Relaxed point defects in Ta2W2O11 (R-3m)

Each is one defect in a periodic cell, named by the atoms that it adds and removes. Nearby atoms may have rearranged, and its site needn't be the most stable one. Unless it was free, the lattice is the bulk crystal's, which may come from another functional.

One W vacancy (O44Ta8W7), relaxed in r2SCAN+rVV10:
59
Lattice="-5.644 -3.2586 8.3274 0 6.5172 8.3274 0 0 -24.9823" pbc="T T T"
O -1.392 0.748 -20.895
O -2.617 0.149 -18.457
W -2.762 -1.568 -17.958
O -2.889 -1.661 -16.251
O -1.047 0.836 -14.973
O -4.129 0.793 -14.802
O -2.769 3.095 -14.767
Ta -2.892 1.614 -13.419
O -2.62 -0.125 -12.721
O -1.395 2.393 -12.503
O -4.224 2.256 -12.374
O -4.18 -0.672 -10.488
O -1.323 4.052 -10.216
O -5.617 1.853 -10.046
W -5.622 0.099 -9.742
O -2.807 1.496 -8.816
O -5.626 -0.154 -8.028
W -2.808 1.534 -7.095
O -4.542 -2.416 -6.644
O -4.266 2.396 -6.515
O -1.366 2.415 -6.547
O -2.824 -0.159 -6.434
O -5.619 -2.157 -6.029
Ta -5.621 3.2 -5.21
O -4.2 -0.864 -4.17
O -5.62 1.571 -4.209
O -4.206 4.007 -4.24
O -1.411 3.873 -4.122
Ta -2.765 4.829 -3.281
Ta -5.622 -0.043 -3.188
O -1.383 0.942 -2.042
O -1.434 5.65 -1.969
O -5.623 -1.598 -1.884
O -4.285 0.795 -1.881
O -2.98 3.404 -1.804
W -2.841 1.689 -1.3
O -2.712 1.599 0.407
O -4.229 -0.849 1.787
O -1.47 4.051 1.851
O -5.617 1.633 1.992
Ta -5.62 0.165 2.931
Ta -2.708 4.871 3.236
O -5.629 -1.829 3.92
O -2.983 3.131 3.929
O -4.187 0.609 4.208
O -1.371 5.504 4.283
Ta -2.834 1.571 5.046
Ta -5.624 -3.127 5.141
O -1.42 2.593 6.161
O -4.224 -2.307 6.284
O -4.165 2.393 6.356
W -5.622 3.21 6.997
O -2.793 4.76 7.838
O -5.621 -0.028 7.854
O -5.62 3.133 8.721
W -5.622 -0.024 9.574
W -2.787 4.791 9.558
O -1.33 5.653 10.139
O -5.621 -1.707 10.166
